Relaxed crystal structures

CuS2Br6 (P-1), relaxed in r2SCAN+rVV10:
{"group": "P-1", "cell": {"a": 3.958, "b": 7.63, "c": 8.595, "alpha": 103.18, "beta": 104.16, "gamma": 89.77}, "sites": [["Cu", "1a", 0, 0, 0], ["S", "2i", 0.297, 0.227, 0.2279], ["Br", "2i", 0.0448, 0.481, 0.2039], ["Br", "2i", 0.2295, 0.1915, 0.4656], ["Br", "2i", 0.3267, 0.1536, 0.8623]]}

RbCuBr3 (Pbcn), relaxed in r2SCAN+rVV10:
{"group": "Pbcn", "cell": {"a": 7.292, "b": 12.338, "c": 6.419}, "sites": [["Cu", "4a", 0, 0, 0], ["Rb", "4c", 0, 0.663, 0.25], ["Br", "4c", 0, 0.1538, 0.25], ["Br", "8d", 0.2491, 0.9131, 0.1949]]}

Rb3CuCl5 (C2/c), relaxed in r2SCAN+rVV10:
{"group": "C2/c", "cell": {"a": 15.728, "b": 8.752, "c": 7.582, "beta": 90.97}, "sites": [["Cu", "4a", 0, 0, 0], ["Cl", "4e", 0, 0.1692, 0.25], ["Cl", "8f", 0.1051, 0.8761, 0.1317], ["Cl", "8f", 0.3366, 0.0262, -0.0008], ["Rb", "4e", 0, 0.5652, 0.25], ["Rb", "8f", 0.2116, 0.1998, 0.2649]]}

RbCuBr2Cl3 (C2/c), relaxed in r2SCAN+rVV10:
{"group": "I2/a", "cell": {"a": 6.163, "b": 10.934, "c": 11.787, "beta": 88.22}, "sites": [["Cu", "4a", 0, 0, 0], ["Rb", "4d", 0.25, 0.25, 0.25], ["Cl", "4e", 0.25, 0.1597, 0], ["Cl", "8f", 0.1776, 0.9146, 0.1488], ["Br", "8f", 0.2793, 0.5914, 0.0982]]}

Rb2CuHgCl6 (C2/c), relaxed in r2SCAN+rVV10:
{"group": "C2/c", "cell": {"a": 14.51, "b": 12.348, "c": 6.15, "beta": 89.23}, "sites": [["Cu", "4a", 0, 0, 0], ["Hg", "4e", 0, 0.393, 0.25], ["Rb", "8f", 0.2546, 0.125, 0.2574], ["Cl", "4e", 0, 0.1399, 0.25], ["Cl", "8f", 0.1165, 0.9147, 0.1851], ["Cl", "8f", 0.164, 0.3702, 0.2431], ["Cl", "4e", 0, 0.6102, 0.25]]}

Rb2CuHgBr6 (C2/c), relaxed in r2SCAN+rVV10:
{"group": "C2/c", "cell": {"a": 15.366, "b": 12.923, "c": 6.398, "beta": 89.65}, "sites": [["Cu", "4a", 0, 0, 0], ["Hg", "4e", 0, 0.4036, 0.25], ["Rb", "8f", 0.2495, 0.1239, 0.2525], ["Br", "4e", 0, 0.1419, 0.25], ["Br", "8f", 0.1176, 0.9096, 0.1955], ["Br", "8f", 0.1634, 0.3719, 0.2467], ["Br", "4e", 0, 0.6169, 0.25]]}

Rb2PbCuBr6 (C2/c), relaxed in r2SCAN+rVV10:
{"group": "C2/c", "cell": {"a": 16.562, "b": 13.086, "c": 6.242, "beta": 89.86}, "sites": [["Cu", "4a", 0, 0, 0], ["Pb", "4e", 0, 0.3839, 0.25], ["Rb", "8f", 0.233, 0.1222, 0.2528], ["Br", "4e", 0, 0.1509, 0.25], ["Br", "8f", 0.1074, 0.9164, 0.2034], ["Br", "8f", 0.1783, 0.3757, 0.2443], ["Br", "4e", 0, 0.6119, 0.25]]}

Rb2CuHgBr6 (P1), relaxed in r2SCAN+rVV10:
{"group": "P1", "cell": {"a": 6.531, "b": 9.709, "c": 10.25, "alpha": 79.65, "beta": 88.35, "gamma": 89.39}, "sites": [["Rb", "1a", 0, 0, 0], ["Rb", "1a", 0.0159, 0.5314, 0.4931], ["Rb", "1a", 0.5139, 0.2798, 0.7748], ["Rb", "1a", 0.5368, 0.8118, 0.2663], ["Cu", "1a", 0.2608, 0.4054, 0.1341], ["Cu", "1a", 0.7611, 0.4054, 0.1337], ["Hg", "1a", 0.1022, 0.0073, 0.5361], ["Hg", "1a", 0.5935, 0.8042, 0.7279], ["Br", "1a", 0.0159, 0.7775, 0.7426], ["Br", "1a", 0.0149, 0.1962, 0.6747], ["Br", "1a", 0.0047, 0.2733, 0.2844], ["Br", "1a", 0.0381, 0.8767, 0.3451], ["Br", "1a", 0.0752, 0.3613, 0.9418], ["Br", "1a", 0.4475, 0.4499, 0.3258], ["Br", "1a", 0.5009, 0.9329, 0.9196], ["Br", "1a", 0.5268, 0.0343, 0.5222], ["Br", "1a", 0.5179, 0.5373, 0.9833], ["Br", "1a", 0.5187, 0.6143, 0.5909], ["Br", "1a", 0.5815, 0.1835, 0.1189], ["Br", "1a", 0.9418, 0.6276, 0.1485]]}

Rb2CuBr6 (C2/c), relaxed in r2SCAN+rVV10:
{"group": "C2/c", "cell": {"a": 15.559, "b": 13.009, "c": 6.323, "beta": 94.66}, "sites": [["Cu", "4a", 0, 0, 0], ["Rb", "8f", 0.2327, 0.1302, 0.2524], ["Br", "4e", 0, 0.1375, 0.25], ["Br", "8f", 0.118, 0.9047, 0.2244], ["Br", "8f", 0.1639, 0.3911, 0.231], ["Br", "4e", 0, 0.4, 0.25]]}

Rb2CuHgBr6 (P21/c), relaxed in r2SCAN+rVV10:
{"group": "P2_1/n", "cell": {"a": 7.483, "b": 7.605, "c": 10.997, "beta": 87.3}, "sites": [["Cu", "2a", 0, 0, 0], ["Hg", "2d", 0, 0, 0.5], ["Rb", "4e", 0.5223, -0.0558, 0.255], ["Br", "4e", 0.0528, -0.0124, 0.2715], ["Br", "4e", 0.1785, 0.2674, 0.9715], ["Br", "4e", 0.7307, 0.1765, 0.0224]]}

Rb2CuHgBr6 (P-1), relaxed in r2SCAN+rVV10:
{"group": "P-1", "cell": {"a": 4.315, "b": 15.038, "c": 9.395, "alpha": 91.56, "beta": 93.1, "gamma": 88.93}, "sites": [["Cu", "2i", 0.2258, 0.0478, 0.1538], ["Hg", "2i", 0.2505, 0.4444, 0.6668], ["Rb", "2i", 0.789, 0.1651, 0.5505], ["Rb", "2i", 0.7516, 0.3235, 0.0665], ["Br", "2i", 0.2519, 0.1942, 0.2625], ["Br", "2i", 0.6489, 0.9907, 0.3101], ["Br", "2i", 0.8233, 0.0962, 0.9717], ["Br", "2i", 0.2751, 0.2839, 0.7733], ["Br", "2i", 0.7532, 0.5063, 0.8406], ["Br", "2i", 0.7596, 0.3932, 0.4574]]}
